Relaxed surfaces of BaCu2Se2 (Pnma)

Miller indices refer to the conventional cell with roughly a = 9.6 Å, b = 4.2 Å, c = 10.7 Å. A slab's termination, or an adsorbate's site, needn't be the most stable one. Unless it was free, the lattice is the bulk crystal's, which may come from another functional.

A (013) slab (16 Ba, 32 Cu and 32 Se atoms), relaxed in r2SCAN+rVV10:
80
Lattice="9.4916 0 0 0 16.4999 0 0 0 26.0112" pbc="T T F"
Se 8.304 2.228 7.647
Se 5.933 10.478 7.647
Cu 6.562 0.844 8.141
Se 9.385 7.599 8.144
Cu 7.676 9.094 8.141
Se 4.853 15.849 8.144
Ba 7.254 5.173 8.379
Ba 6.983 13.423 8.379
Cu 8.921 0.428 9.11
Cu 5.316 8.678 9.11
Cu 4.232 1.288 9.389
Cu 0.514 9.538 9.389
Cu 0.263 2.848 9.468
Ba 2.463 6.202 9.498
Cu 4.483 11.098 9.468
Ba 2.283 14.452 9.498
Se 4.597 3.662 9.563
Se 0.149 11.912 9.563
Se 1.744 1.021 9.772
Se 3.002 9.271 9.772
Cu 8.766 7.399 10.522
Cu 5.471 15.649 10.522
Se 6.239 7.149 10.652
Se 7.999 15.399 10.652
Se 9.293 4.685 10.901
Se 4.944 12.935 10.901
Ba 7.058 2.085 11.154
Ba 7.179 10.335 11.154
Cu 5.23 5.025 11.463
Cu 9.007 13.275 11.463
Cu 0.597 0.086 11.719
Cu 4.148 8.336 11.719
Ba 2.555 2.978 12.159
Ba 2.191 11.228 12.159
Se 4.599 0.326 12.473
Se 0.147 8.576 12.473
Se 3.222 6.149 12.566
Se 1.524 14.399 12.566
Cu 0.706 6.144 12.67
Cu 4.04 14.394 12.67
Cu 8.786 4.015 13.341
Cu 5.452 12.264 13.341
Se 6.27 4.01 13.445
Se 7.968 12.259 13.445
Se 9.345 1.583 13.538
Se 4.893 9.833 13.538
Ba 6.937 7.18 13.853
Ba 7.301 15.43 13.853
Cu 5.343 1.823 14.293
Cu 8.894 10.073 14.293
Cu 4.261 5.133 14.548
Cu 0.485 13.383 14.548
Ba 2.434 8.074 14.858
Ba 2.312 16.324 14.858
Se 0.199 5.473 15.11
Se 4.547 13.723 15.11
Se 3.253 3.01 15.359
Se 1.493 11.26 15.359
Cu 0.725 2.759 15.489
Cu 4.02 11.009 15.489
Se 6.489 0.887 16.239
Se 7.748 9.137 16.239
Se 4.895 6.497 16.448
Se 9.342 14.747 16.448
Ba 7.028 3.956 16.514
Cu 9.229 7.31 16.544
Ba 7.209 12.206 16.514
Cu 5.009 15.56 16.544
Cu 8.978 0.621 16.622
Cu 5.26 8.871 16.622
Cu 4.175 1.48 16.901
Cu 0.57 9.73 16.901
Ba 2.237 4.986 17.633
Ba 2.508 13.236 17.633
Cu 1.816 1.065 17.87
Se 0.107 2.56 17.867
Cu 2.93 9.315 17.87
Se 4.639 10.81 17.867
Se 1.188 7.931 18.364
Se 3.558 16.181 18.364

A (211) slab (16 Ba, 32 Cu and 32 Se atoms), relaxed in r2SCAN+rVV10:
80
Lattice="11.5213 0 0 -3.0271 12.2751 0 0 0 27.5316" pbc="T T F"
Se -0.775 8.175 7.922
Se 5.856 10.88 8.358
Cu 3.649 10.965 8.801
Se 1.355 4.759 8.894
Ba 7.947 1.726 9.008
Cu 6.24 4.965 9.032
Se 4.947 6.879 8.982
Ba 2.198 1.597 9.088
Ba 7.823 8.22 9.129
Se 5.018 2.927 9.233
Cu -0.803 3.941 9.32
Cu -0.622 9.992 9.349
Ba 2.038 7.91 9.378
Se 1.449 11.355 9.412
Se 8.587 4.975 9.581
Cu -0.838 6.412 9.553
Cu 7.485 11.774 9.725
Cu 3.641 4.879 9.89
Se 10.773 1.759 10.426
Cu 4.941 1.151 10.944
Se -2.256 10.659 10.945
Cu 3.25 11.304 11.148
Cu 5.081 7.424 11.313
Cu 9.197 6.099 11.731
Se -0.202 7.361 11.893
Ba 6.385 4.168 12.044
Ba 0.702 4.153 12.099
Cu 0.741 0.49 12.194
Se 7.144 0.978 12.185
Se 3.519 9.176 12.166
Se 2.931 1.615 12.348
Se 3.511 5.52 12.335
Cu 9.385 2.002 12.433
Ba 6.327 10.613 12.46
Se 7.205 7.425 12.597
Cu 9.291 8.674 12.607
Ba 0.527 10.493 12.619
Cu 1.989 7.317 13.01
Se 9.239 4.216 13.433
Cu 5.034 1.338 13.62
Cu 3.46 3.598 13.912
Se 10.776 0.72 14.098
Cu 3.478 9.895 14.521
Ba 4.941 6.718 14.913
Cu 7.698 8.537 14.925
Se -1.737 9.786 14.934
Cu 10.63 2.934 15.099
Ba -0.86 6.598 15.071
Se 5.564 3.321 15.184
Se 1.956 11.691 15.197
Se 1.35 3.958 15.347
Cu 7.754 4.446 15.338
Ba 7.792 0.783 15.433
Se 1.948 8.035 15.365
Ba 2.109 0.768 15.488
Se 5.669 9.85 15.639
Cu 7.792 11.113 15.801
Cu 0.386 9.787 16.219
Cu 2.217 5.907 16.384
Cu 3.553 3.785 16.587
Se 7.723 6.552 16.587
Se 9.242 3.177 17.106
Cu 4.853 0.057 17.642
Cu 9.503 5.437 17.807
Cu 6.305 10.799 17.979
Se 8.401 12.236 17.95
Se 4.018 5.856 18.119
Cu 9.297 0.995 18.211
Cu 6.089 7.219 18.183
Ba 3.429 9.301 18.154
Se 3.476 2.009 18.299
Ba 6.296 3.339 18.443
Ba 9.165 8.991 18.402
Ba 0.547 3.21 18.523
Se 0.52 10.332 18.549
Cu -0.773 12.246 18.5
Se 7.139 0.177 18.638
Cu 1.818 6.246 18.73
Se -0.389 6.331 19.173
Se 6.242 9.036 19.609

A (210) slab (16 Ba, 32 Cu and 32 Se atoms), relaxed in r2SCAN+rVV10:
80
Lattice="10.7379 0 0 0 12.6429 0 0 0 27.7524" pbc="T T F"
Se 8.706 2.908 7.858
Se 7.4 9.229 7.858
Ba 8.638 6.201 8.232
Ba 7.469 12.523 8.232
Cu 6.549 3.472 8.581
Cu 9.558 9.793 8.581
Cu 10.695 3.585 8.665
Se 5.612 5.619 8.742
Cu 5.412 9.907 8.665
Se 10.495 11.94 8.742
Se 5.014 1.717 9.259
Se 0.355 8.039 9.259
Se 1.776 4.399 9.828
Se 3.593 10.721 9.828
Ba 2.009 1.059 9.967
Ba 3.36 7.38 9.967
Cu 4.454 3.934 10.134
Cu 0.915 10.255 10.134
Cu 10.362 3.893 11.013
Cu 6.441 5.993 10.963
Cu 0.395 6.286 11.008
Cu 5.744 10.214 11.013
Cu 9.666 12.314 10.963
Cu 4.974 12.608 11.008
Ba 7.295 2.537 11.493
Ba 8.812 8.858 11.493
Se 8.798 5.58 11.633
Se 7.309 11.902 11.633
Se 10.319 1.777 12.123
Se 5.788 8.098 12.123
Se 4.918 4.493 12.499
Se 0.451 10.815 12.499
Se 3.579 0.839 12.929
Se 1.79 7.161 12.929
Ba 1.923 3.763 13.214
Ba 3.446 10.084 13.214
Cu 1.233 0.293 13.414
Cu 4.136 6.615 13.414
Cu 5.829 0.125 13.591
Cu 10.278 6.446 13.591
Cu 4.909 2.634 14.161
Cu 0.46 8.955 14.161
Cu 9.505 2.465 14.339
Cu 6.602 8.787 14.339
Ba 7.292 5.317 14.539
Ba 8.815 11.639 14.539
Se 7.159 1.919 14.823
Se 8.948 8.241 14.823
Se 10.287 4.587 15.254
Se 5.82 10.908 15.254
Se 0.419 0.982 15.63
Se 4.95 7.303 15.63
Se 3.429 3.5 16.119
Se 1.94 9.821 16.119
Ba 3.443 0.222 16.259
Ba 1.926 6.543 16.259
Cu 5.764 2.794 16.745
Cu 4.994 5.187 16.74
Cu 10.343 9.115 16.745
Cu 0.375 11.509 16.74
Cu 1.072 3.087 16.79
Cu 4.297 9.409 16.79
Cu 9.823 5.146 17.618
Cu 6.284 11.467 17.618
Ba 8.729 1.7 17.786
Ba 7.377 8.021 17.786
Se 7.145 4.681 17.924
Se 8.962 11.002 17.924
Se 5.724 1.041 18.493
Se 10.382 7.363 18.493
Se 0.243 3.461 19.01
Se 5.126 9.783 19.01
Cu 5.326 5.495 19.087
Cu 0.043 11.816 19.087
Cu 1.18 5.608 19.171
Cu 4.189 11.93 19.171
Ba 3.269 2.879 19.521
Ba 2.1 9.2 19.521
Se 3.337 6.172 19.894
Se 2.031 12.494 19.894

A (201) slab (24 Ba, 48 Cu and 48 Se atoms), relaxed in r2SCAN+rVV10 with the first 46 atoms held:
120
Lattice="8.3518 0 0 0 23.4798 0 0 0 28.8222" pbc="T T F"
Cu 1.044 12.461 12.04
Cu 5.22 12.461 12.04
Se 1.044 9.994 12.087
Se 5.22 9.994 12.087
Ba 1.044 15.84 12.241
Ba 5.22 15.84 12.241
Se 1.044 5.834 12.512
Se 5.22 5.834 12.512
Cu 1.044 22.588 12.516
Cu 5.22 22.588 12.516
Se 1.044 20.144 12.79
Se 5.22 20.144 12.79
Ba 1.044 2.663 12.876
Ba 5.22 2.663 12.876
Cu 3.132 18.691 12.853
Cu 7.308 18.691 12.853
Se 3.132 0.222 13.096
Se 7.308 0.222 13.096
Cu 3.132 5.513 13.725
Cu 7.308 5.513 13.725
Cu 1.044 8.145 13.711
Cu 5.22 8.145 13.711
Se 1.044 13.436 14.34
Se 5.22 13.436 14.34
Ba 3.132 10.995 14.56
Ba 7.308 10.995 14.56
Se 3.132 16.995 14.646
Se 7.308 16.995 14.646
Cu 1.044 18.448 14.583
Cu 5.22 18.448 14.583
Se 3.132 7.824 14.924
Se 7.308 7.824 14.924
Cu 3.132 14.55 14.92
Cu 7.308 14.55 14.92
Ba 3.132 21.298 15.195
Ba 7.308 21.298 15.195
Se 3.132 3.665 15.349
Se 7.308 3.665 15.349
Cu 3.132 1.197 15.396
Cu 7.308 1.197 15.396
Se 1.044 0.172 16.428
Se 5.22 0.172 16.428
Cu 1.044 2.64 16.38
Cu 5.22 2.64 16.38
Ba 1.044 6.019 16.581
Ba 5.22 6.019 16.581
Se 5.22 15.491 7.646
Se 1.044 15.474 7.651
Ba 5.22 2.482 8.196
Se 5.22 6.36 8.31
Se 1.044 6.488 8.416
Cu 5.22 8.819 8.464
Cu 1.044 8.9 8.519
Se 3.149 10.036 8.644
Se 7.291 10.036 8.644
Ba 1.044 12.508 8.671
Ba 5.22 12.527 8.666
Cu 3.133 15.573 8.769
Cu 7.307 15.573 8.769
Cu 3.112 5.336 8.862
Cu 7.327 5.336 8.862
Cu 1.044 17.044 9.38
Cu 5.22 17.051 9.382
Se 5.22 23.267 9.835
Se 1.044 23.217 9.964
Se 3.112 3.325 10.288
Se 7.328 3.325 10.288
Cu 1.044 4.842 10.25
Cu 5.22 4.891 10.307
Ba 3.123 20.913 10.389
Ba 7.316 20.913 10.389
Cu 3.114 0.888 10.459
Cu 7.326 0.888 10.459
Se 3.131 17.733 10.498
Se 7.309 17.733 10.498
Ba 3.127 7.702 10.924
Ba 7.312 7.702 10.924
Cu 3.139 11.018 11
Cu 7.301 11.018 11
Se 3.132 13.467 10.981
Se 7.308 13.467 10.981
Cu 1.044 12.795 16.821
Cu 5.22 12.796 16.819
Se 5.22 19.499 16.829
Se 1.044 19.519 16.896
Cu 3.132 8.821 17.186
Cu 7.307 8.821 17.186
Ba 1.044 16.346 17.202
Ba 5.22 16.347 17.24
Se 1.044 10.366 17.273
Se 5.22 10.366 17.273
Se 3.132 13.898 17.387
Se 7.308 13.898 17.387
Cu 3.201 19.312 18.184
Cu 7.238 19.312 18.184
Cu 5.22 21.649 18.186
Cu 1.044 21.871 18.168
Ba 3.141 1.173 18.73
Ba 7.298 1.173 18.73
Cu 1.044 8.353 18.651
Cu 5.22 8.352 18.651
Se 1.044 3.614 18.798
Se 5.22 3.623 18.8
Cu 3.13 4.801 18.977
Cu 7.31 4.801 18.977
Se 3.131 7.235 19.112
Se 7.308 7.235 19.112
Se 3.127 21.579 19.395
Se 7.312 21.579 19.395
Ba 3.133 11.653 19.538
Ba 7.307 11.653 19.538
Cu 3.134 14.825 19.771
Cu 7.305 14.825 19.771
Se 3.148 17.358 19.784
Se 7.291 17.358 19.784
Cu 1.044 16.134 20.268
Cu 5.22 16.138 20.344
Se 1.044 13.792 20.74
Se 5.22 13.795 20.746
Ba 1.044 19.593 20.671

A (111) slab (12 Ba, 24 Cu and 24 Se atoms), relaxed in r2SCAN+rVV10:
60
Lattice="10.3696 0 0 1.6817 11.3979 0 0 0 27.1953" pbc="T T F"
Se 4.152 7.147 8.263
Cu 4.922 5.049 8.595
Ba 1.642 4.977 8.895
Ba 2.35 10.542 8.919
Se 11.08 7.954 9.477
Se 5.238 3.07 9.647
Se 8.878 4.533 9.649
Cu 9.726 2.312 9.799
Cu 9.429 9.62 9.765
Cu 5.163 8.53 9.872
Se 1.682 1.937 10.045
Se 8.315 0.437 10.334
Se 7.465 8.53 10.387
Cu 2.968 7.52 10.497
Cu 9.517 6.618 10.721
Cu 7.444 2.775 10.779
Ba 5.064 0.207 11.008
Cu 3.525 3.321 11.343
Ba 6.264 5.744 11.261
Se 3.881 9.667 11.584
Se 2.741 5.599 11.999
Cu 1.583 0.611 12.089
Ba 10.433 3.682 12.548
Ba 11.063 9.379 12.502
Cu 8.006 1.051 12.776
Cu 7.579 8.6 12.797
Se 9.469 6.684 13.142
Cu 3.648 7.618 13.106
Se 3.479 1.837 13.339
Se 7.135 3.285 13.294
Se 10.254 0.726 13.857
Se 8.279 10.676 13.901
Cu 1.397 6.343 14.089
Se 5.945 7.278 14.053
Cu 5.727 1.513 14.419
Cu 7.835 5.362 14.398
Ba 4.981 10.28 14.647
Ba 4.351 4.583 14.694
Cu 1.781 1.953 15.106
Se 2.304 8.363 15.197
Se 1.164 4.295 15.612
Ba 9.15 8.217 15.934
Cu 11.89 10.641 15.853
Ba 8.669 2.357 16.188
Cu 7.97 11.186 16.416
Cu 5.898 7.343 16.475
Cu 2.077 6.442 16.698
Se 7.949 5.432 16.809
Se 5.418 2.126 16.862
Se 1.681 0.627 17.151
Cu 10.252 5.431 17.324
Cu 4.007 0.251 17.396
Cu 5.985 4.342 17.431
Se 6.536 9.428 17.546
Se 10.177 10.892 17.549
Se 4.335 6.008 17.718
Ba 2.695 3.42 18.276
Ba 3.403 8.985 18.301
Cu 10.493 8.912 18.6
Se 11.263 6.814 18.932

A (212) slab (16 Ba, 32 Cu and 32 Se atoms), relaxed in r2SCAN+rVV10 with the first 36 atoms held:
80
Lattice="12.6429 0 0 5.5172 12.4345 0 0 0 28.8735" pbc="T T F"
Se 6.366 0.417 12.089
Se 10.096 5.001 12.125
Cu 4.418 9.347 12.097
Cu 1.821 3.702 12.597
Ba 9.307 1.944 12.756
Cu 5.812 2.69 12.852
Se 12.688 1.918 12.966
Cu 8.409 9.623 13.105
Cu 10.901 10.715 13.062
Se 13.748 5.986 13.2
Cu 7.981 5.215 13.315
Ba 4.486 5.96 13.41
Cu 11.971 4.202 13.569
Se 3.697 2.903 14.042
Se 7.427 7.487 14.077
Cu 14.892 10.991 14.069
Ba 10.808 7.317 14.203
Se 16.417 8.908 14.406
Se 12.777 9.85 14.468
Ba 5.744 11.441 14.671
Se 7.337 3.42 14.832
Cu 14.302 7.766 14.805
Se 9.125 11.271 14.797
Cu 11.706 2.122 15.304
Ba 6.548 0.364 15.464
Cu 3.054 1.109 15.559
Se 9.929 0.338 15.673
Cu 5.65 8.043 15.812
Cu 8.143 9.134 15.769
Se 10.989 4.405 15.908
Cu 5.222 3.634 16.022
Ba 14.371 4.379 16.117
Cu 9.213 2.621 16.276
Se 0.939 1.322 16.749
Se 4.668 5.906 16.784
Cu 12.134 9.411 16.776
Se 12.942 11.33 8.387
Se 12.402 0.866 8.769
Cu 12.602 9.105 8.758
Ba 16.187 10.603 8.843
Se 9.046 12.055 8.881
Cu 2.1 1.555 9.112
Se 12.716 6.837 9.146
Ba 5.653 1.863 9.31
Cu 6.817 11.729 9.753
Cu 14.868 6.042 9.917
Cu 11.001 10.832 9.883
Ba 12.274 3.794 10.094
Se 2.757 3.589 10.193
Cu 4.534 5.26 10.293
Se 4.062 7.65 10.271
Cu 13.46 11.881 10.603
Ba 7.479 7.442 10.8
Cu 11.055 6.807 10.871
Cu 12.045 0.427 11.128
Se 6.532 4.371 11.168
Se 10.276 9.073 11.343
Se 6.531 10.386 11.638
Ba 13.755 8.74 11.683
Se 15.565 11.466 11.721
Ba 3.047 0.545 12.102
Ba 7.86 5.672 17.112
Cu 11.531 6.433 17.11
Se 13.706 7.304 17.172
Se 9.967 8.241 17.247
Se 6.417 9.814 17.4
Ba 15.33 10.004 17.383
Se 4.458 1.919 17.534
Cu 5.477 11.985 18.017
Ba 9.311 11.3 18.172
Cu 3.147 6.904 18.336
Cu 6.547 1.235 18.384
Se 12.515 11.23 18.428
Se 8.373 2.791 18.571
Cu 5.264 8.316 18.682
Cu 8.829 0.406 18.773
Ba 11.435 2.594 18.782
Se 16.47 12.126 19.702
Cu 16.595 9.911 20.239
Se 3.933 7.664 20.41

A (101) slab (8 Ba, 16 Cu and 16 Se atoms), relaxed in r2SCAN+rVV10 with the first 16 atoms held:
40
Lattice="4.1759 0 0 0 14.3315 0 0 0 29.2369" pbc="T T F"
Se 1.044 5.852 11.969
Cu 1.044 8.418 12.412
Ba 3.132 11.391 12.358
Cu 3.132 5.914 13.223
Ba 1.044 2.94 13.277
Se 3.132 8.48 13.666
Cu 1.044 13.775 14.01
Se 3.132 0.681 14.225
Se 1.044 11.528 15.012
Se 3.132 4.644 15.33
Cu 3.132 10.163 15.512
Ba 1.044 7.261 15.792
Cu 3.132 2.307 16.123
Cu 1.044 3.979 16.624
Ba 3.132 13.357 16.955
Cu 1.044 10.455 17.234
Se 1.044 4.936 7.883
Se 3.132 12.754 8.212
Cu 3.132 4.069 8.636
Ba 1.044 0.901 8.766
Cu 3.132 10.665 9.315
Cu 1.044 12.083 9.421
Ba 3.132 7.028 9.77
Cu 1.044 4.178 10.177
Se 1.044 9.591 10.166
Se 3.132 2.661 10.635
Se 1.044 13.597 11.452
Cu 3.132 0.49 11.697
Se 1.044 1.671 17.44
Se 3.132 9.071 17.778
Se 1.044 5.536 18.502
Cu 3.132 6.823 19.064
Se 1.044 12.199 19.154
Ba 3.132 3.206 19.424
Cu 3.132 13.14 20.086
Cu 1.044 0.284 20.424
Ba 1.044 9.344 20.364
Cu 1.044 6.324 20.752
Se 3.132 0.749 21.395
Se 3.132 7.162 21.549

A (113) slab (16 Ba, 32 Cu and 32 Se atoms), relaxed in r2SCAN+rVV10 with the first 38 atoms held:
80
Lattice="10.3696 0 0 5.045 15.7097 0 0 0 25.5057" pbc="T T F"
Cu 11.329 8.535 10.661
Se 10.004 6.369 10.833
Se 9.506 0.481 10.899
Se 3.978 3.786 10.871
Cu 3.622 1.31 11.334
Ba 6.722 5.701 11.345
Se 3.246 7.826 11.377
Ba 9.394 13.508 11.389
Cu 12.813 14.548 11.363
Cu 7.647 2.192 11.53
Ba 11.066 3.232 11.504
Se 6.844 8.914 11.516
Ba 13.737 11.039 11.548
Cu 6.468 15.431 11.559
Se 5.909 0.549 11.994
Se 6.112 12.954 12.022
Se 10.456 10.371 12.06
Cu 9.131 8.205 12.232
Cu 3.303 5.607 12.38
Cu 5.105 8.343 13.125
Cu 9.647 5.745 13.274
Se 8.322 3.579 13.446
Se 2.297 0.996 13.483
Se 12.869 13.401 13.512
Cu 6.985 14.229 13.946
Ba 5.04 2.911 13.957
Se 11.934 5.036 13.989
Ba 7.712 10.718 14.002
Cu 11.131 11.758 13.976
Ba 9.384 0.442 14.116
Se 5.162 6.124 14.129
Cu 11.01 15.112 14.142
Ba 12.056 8.249 14.161
Cu 4.787 12.641 14.172
Se 4.43 10.164 14.635
Se 9.272 13.469 14.606
Se 8.774 7.581 14.673
Cu 7.449 5.415 14.844
Se 11.144 3.368 8.048
Se 5.567 6.561 8.185
Se 11.242 8.996 8.203
Cu 13.285 9.879 8.54
Cu 8.321 13.906 8.529
Ba 8.082 8.584 8.597
Se 5.08 10.586 8.636
Ba 2.385 6.172 8.761
Se 8.552 11.709 8.792
Ba 6.044 0.547 8.888
Cu 5.27 4.382 8.969
Ba 5.042 13.742 8.961
Cu 9.513 2.019 9.082
Cu 2.769 2.702 9.135
Se 7.453 3.296 9.245
Cu 9.443 4.659 9.228
Se 2.7 0.231 9.306
Cu 10.96 11.092 9.39
Se 12.191 13.236 9.439
Cu 4.797 8.354 9.595
Cu 6.791 11.134 10.429
Cu 1.617 2.816 15.077
Cu 3.612 5.596 15.911
Se 6.587 0.714 16.067
Cu 7.818 2.858 16.115
Se 5.709 13.719 16.2
Cu 9.335 9.291 16.277
Se 11.325 10.655 16.26
Cu 5.639 11.248 16.371
Cu 9.264 11.931 16.424
Ba 3.367 0.209 16.545
Cu 3.138 9.568 16.536
Ba 12.734 13.403 16.618
Se 10.226 2.242 16.713
Ba 6.023 7.778 16.744
Se 3.329 3.364 16.87
Ba 10.696 5.367 16.908
Cu 0.088 0.045 16.977
Cu 5.492 4.071 16.966
Se 7.536 4.954 17.303
Se 2.842 7.389 17.321
Se 7.634 10.582 17.458

A (201) slab (12 Ba, 24 Cu and 24 Se atoms), relaxed in r2SCAN+rVV10 with the first 20 atoms held:
60
Lattice="4.1759 0 0 0 23.4798 0 0 0 28.5512" pbc="T T F"
Cu 1.044 8.93 12.245
Se 1.044 15.655 12.241
Se 1.044 6.485 12.519
Cu 3.132 5.032 12.582
Ba 1.044 12.484 12.605
Se 3.132 10.044 12.825
Cu 1.044 17.967 13.44
Cu 3.132 15.334 13.454
Se 1.044 23.258 14.069
Cu 1.044 4.789 14.312
Ba 3.132 20.817 14.289
Se 3.132 3.336 14.375
Cu 3.132 0.892 14.649
Se 3.132 17.646 14.653
Ba 3.132 7.639 14.924
Cu 3.132 11.019 15.125
Se 3.132 13.486 15.078
Cu 1.044 12.461 16.11
Se 1.044 9.994 16.157
Ba 1.044 15.84 16.311
Se 1.044 1.857 7.377
Se 1.044 16.315 8.146
Cu 1.044 18.707 8.256
Se 3.132 19.902 8.402
Ba 1.044 22.356 8.408
Cu 3.132 2.064 8.461
Cu 3.132 15.151 8.593
Cu 1.044 3.44 9.104
Se 1.044 9.672 9.752
Cu 3.132 10.843 9.812
Cu 1.044 14.511 9.878
Se 3.132 13.198 10.035
Ba 3.132 7.381 10.083
Se 3.132 4.124 10.226
Ba 3.132 17.478 10.63
Cu 3.132 20.821 10.745
Se 3.132 23.281 10.759
Se 1.044 19.81 11.848
Cu 1.044 22.261 11.784
Ba 1.044 2.169 11.917
Cu 1.044 22.601 16.534
Se 1.044 5.84 16.671
Ba 1.044 2.61 16.858
Cu 3.132 18.608 16.897
Se 1.044 20.188 17
Se 3.132 0.216 17.15
Cu 1.044 8.199 17.844
Cu 3.132 5.501 17.851
Ba 3.132 11.096 18.444
Cu 1.044 18.19 18.396
Se 1.044 13.488 18.568
Cu 3.132 14.672 18.749
Se 3.132 17.1 18.882
Se 3.132 7.959 19.16
Ba 3.132 21.367 19.245
Cu 3.132 1.047 19.52
Se 3.132 3.653 19.565
Cu 1.044 2.388 20.033
Ba 1.044 5.945 20.386
Se 1.044 0.082 20.522

A (201) slab (12 Ba, 24 Cu and 24 Se atoms), relaxed in r2SCAN+rVV10 with the first 20 atoms held:
60
Lattice="4.1759 0 0 0 23.4798 0 0 0 28.5512" pbc="T T F"
Cu 1.044 8.93 12.245
Se 1.044 15.655 12.241
Se 1.044 6.485 12.519
Cu 3.132 5.032 12.582
Ba 1.044 12.484 12.605
Se 3.132 10.044 12.825
Cu 1.044 17.967 13.44
Cu 3.132 15.334 13.454
Se 1.044 23.258 14.069
Cu 1.044 4.789 14.312
Ba 3.132 20.817 14.289
Se 3.132 3.336 14.375
Cu 3.132 0.892 14.649
Se 3.132 17.646 14.653
Ba 3.132 7.639 14.924
Cu 3.132 11.019 15.125
Se 3.132 13.486 15.078
Cu 1.044 12.461 16.11
Se 1.044 9.994 16.157
Ba 1.044 15.84 16.311
Se 1.044 1.86 7.377
Se 1.044 16.308 8.15
Cu 1.044 18.704 8.25
Cu 3.132 2.067 8.449
Se 3.132 19.902 8.399
Ba 1.044 22.35 8.4
Cu 3.132 15.137 8.591
Cu 1.044 3.445 9.103
Se 1.044 9.662 9.755
Cu 3.132 10.838 9.82
Cu 1.044 14.51 9.891
Ba 3.132 7.384 10.063
Se 3.132 13.194 10.061
Se 3.132 4.123 10.228
Ba 3.132 17.464 10.606
Cu 3.132 20.809 10.743
Se 3.132 23.276 10.765
Cu 1.044 22.257 11.777
Ba 1.044 2.159 11.899
Se 1.044 19.811 11.852
Cu 1.044 22.56 16.531
Se 1.044 5.835 16.717
Ba 1.044 2.529 16.817
Cu 3.132 18.598 16.894
Se 1.044 20.163 16.995
Se 3.132 0.159 17.15
Cu 3.132 5.207 17.7
Cu 1.044 8.272 17.897
Ba 3.132 11.146 18.437
Cu 1.044 18.183 18.411
Se 1.044 13.525 18.586
Cu 3.132 14.698 18.772
Se 3.132 17.122 18.91
Se 3.132 8.066 19.208
Ba 3.132 21.299 19.247
Cu 3.132 0.974 19.511
Se 3.132 3.572 19.542
Cu 1.044 2.327 20.007
Ba 1.044 5.936 20.214
Se 1.044 0.031 20.529

A (210) slab (16 Ba, 32 Cu and 32 Se atoms), relaxed in r2SCAN+rVV10:
80
Lattice="10.7379 0 0 0 12.6429 0 0 0 27.9184" pbc="T T F"
Se 4.965 1.824 7.827
Se 0.404 8.145 7.827
Se 1.84 4.409 8.343
Se 3.529 10.731 8.343
Ba 2.008 0.979 8.402
Ba 3.361 7.301 8.402
Cu 3.992 3.591 8.997
Cu 1.377 9.912 8.997
Cu 10.512 4.005 9.354
Cu 5.595 10.326 9.354
Cu 4.9 0.056 9.471
Cu 0.469 6.377 9.471
Ba 7.236 2.513 9.86
Ba 8.871 8.834 9.86
Se 8.903 5.529 10.206
Cu 6.63 6.08 10.177
Se 7.204 11.851 10.206
Cu 9.477 12.401 10.177
Se 10.35 1.908 10.51
Se 5.757 8.229 10.51
Se 4.971 4.556 10.975
Se 0.398 10.878 10.975
Se 3.516 0.892 11.469
Se 1.853 7.213 11.469
Ba 1.954 3.838 11.693
Ba 3.415 10.16 11.693
Cu 1.148 0.354 11.943
Cu 4.221 6.675 11.943
Cu 5.813 0.147 12.057
Cu 10.294 6.468 12.057
Cu 4.927 2.636 12.658
Cu 0.442 8.958 12.658
Cu 9.547 2.425 12.792
Cu 6.56 8.746 12.792
Ba 7.309 5.224 13.208
Ba 8.798 11.546 13.208
Se 7.175 1.896 13.295
Se 8.932 8.217 13.295
Se 10.35 4.563 13.745
Se 5.757 10.884 13.745
Se 0.388 0.954 14.173
Se 4.981 7.276 14.173
Se 3.563 3.621 14.623
Se 1.806 9.943 14.623
Ba 3.429 0.293 14.711
Ba 1.94 6.614 14.711
Cu 1.191 3.092 15.126
Cu 4.178 9.414 15.126
Cu 5.811 2.881 15.26
Cu 10.296 9.202 15.26
Cu 4.925 5.371 15.862
Cu 0.444 11.692 15.862
Cu 9.59 5.164 15.975
Cu 6.517 11.485 15.975
Ba 8.784 1.679 16.226
Ba 7.323 8 16.226
Se 7.222 4.626 16.45
Se 8.885 10.947 16.45
Se 5.767 0.961 16.944
Se 10.34 7.282 16.944
Se 0.388 3.609 17.409
Se 4.981 9.931 17.409
Cu 1.261 5.759 17.741
Se 3.534 6.309 17.712
Cu 4.108 12.08 17.741
Se 1.835 12.631 17.712
Ba 3.502 3.004 18.058
Ba 1.867 9.326 18.058
Cu 5.838 5.462 18.447
Cu 10.268 11.783 18.447
Cu 0.226 1.513 18.564
Cu 5.143 7.834 18.564
Cu 6.746 1.926 18.921
Cu 9.361 8.248 18.921
Ba 8.73 4.538 19.516
Ba 7.377 10.859 19.516
Se 8.898 1.108 19.575
Se 7.209 7.429 19.575
Se 5.773 3.693 20.091
Se 10.333 10.015 20.091
